Relaxed point defects in YSi2 (P6/mmm)

Each is one defect in a periodic cell, named by the atoms that it adds and removes. Nearby atoms may have rearranged, and its site needn't be the most stable one. Unless it was free, the lattice is the bulk crystal's, which may come from another functional.

Pt in place of one Y atom (PtSi32Y15), relaxed in r2SCAN:
48
Lattice="-6.0985 3.521 -8.0045 2.0328 -10.5629 0 4.0657 -21.1258 16.009" pbc="T T T"
Si -4.144 -4.848 -6.296
Si -4.125 -2.475 -5.978
Y -2.033 -3.521 -4.002
Y -4.057 0.014 -4.002
Si -1.952 -12.795 -2.026
Si -0.178 -9.287 -1.954
Si -2.179 -8.131 -2.047
Si -1.979 -5.78 -2.049
Si -4.016 -4.604 -2.049
Si -1.939 -1.029 -1.709
Y -2.197 -10.519 0
Y -0.12 -6.921 0
Y -2.021 -3.501 0
Pt 0 0 0
Si 2.111 -12.757 1.709
Si 0.093 -11.592 1.709
Si 0.053 -16.343 2.049
Si -1.983 -15.167 2.049
Si -1.952 -12.795 2.026
Si -0.178 -9.287 1.954
Si -2.179 -8.131 2.047
Si 0.06 -4.567 2.026
Y 2.033 -10.563 3.904
Y 0 -14.084 4.002
Y -2.025 -10.548 4.002
Y -0.008 -7.056 4.002
Si -0.06 -23.601 5.978
Si 2.179 -20.037 5.957
Si 1.952 -15.373 5.978
Si 1.983 -13.001 5.955
Si -0.053 -11.825 5.955
Si 0.178 -18.881 6.051
Si -0.093 -16.575 6.296
Si -2.111 -15.411 6.296
Y 0.12 -21.246 8.004
Y 2.197 -17.648 8.004
Y -0.011 -14.104 8.004
Y 2.033 -10.563 8.004
Si 1.939 -27.138 9.713
Si 0.178 -18.881 9.958
Si 1.952 -15.373 10.031
Si 4.016 -23.563 10.054
Si 1.979 -22.387 10.054
Si 2.179 -20.037 10.052
Y 2.025 -17.619 12.007
Y 4.066 -21.126 12.105
Si 4.125 -25.693 13.983
Si 4.144 -23.32 14.3

Pt in place of one Si atom (PtSi31Y16), relaxed in r2SCAN:
48
Lattice="-6.0985 3.521 -8.0045 2.0328 -10.5629 0 4.0657 -21.1258 16.009" pbc="T T T"
Pt -4.074 -4.69 -6.003
Si -4.034 -2.353 -6.003
Y -4.047 -0.001 -3.99
Si -2.03 -12.899 -2.008
Si -0.008 -9.397 -1.995
Si -2.026 -8.205 -1.994
Si -2.049 -5.859 -2.029
Si -4.082 -4.685 -2.042
Si -2.006 -1.189 -2.001
Y -2.022 -10.578 -0.012
Y -4.063 -7.014 -0.015
Y -0.046 -7.016 -0.047
Y -2.056 -3.538 -0.015
Si 0.013 -16.439 2.001
Si -2.009 -15.271 2.001
Si -2.082 -12.926 2.001
Si 2.022 -12.92 2.001
Si -0.027 -11.773 2.001
Si 0.021 -9.414 2.001
Si -2.011 -8.225 2.001
Si 0.019 -4.709 2.001
Y -2.03 -17.577 4.017
Y 1.987 -17.578 4.05
Y -0.023 -14.101 4.017
Y -2.022 -10.578 4.015
Y 2.026 -10.613 4.043
Si 0.003 -23.462 6.01
Si 2.024 -19.96 5.997
Si 0.006 -18.768 5.996
Si -0.017 -16.422 6.031
Si 2.027 -15.268 5.996
Si -2.049 -15.248 6.044
Si 2.052 -12.921 6.003
Si 0.027 -11.752 6.003
Y 0.018 -21.127 7.992
Y 2.028 -17.602 7.99
Y 0.04 -14.052 7.964
Si 2.014 -26.983 10.006
Si 4.069 -23.459 10.006
Si 2.051 -22.258 10.006
Si 2.022 -19.901 10.006
Si -0.012 -18.772 10.006
Si 2.021 -15.25 10.006
Y 4.061 -28.165 12.021
Y 2.073 -24.615 12.047
Si 4.059 -25.831 14.015
Si 4.085 -23.484 14.008
Y 4.058 -21.176 15.968
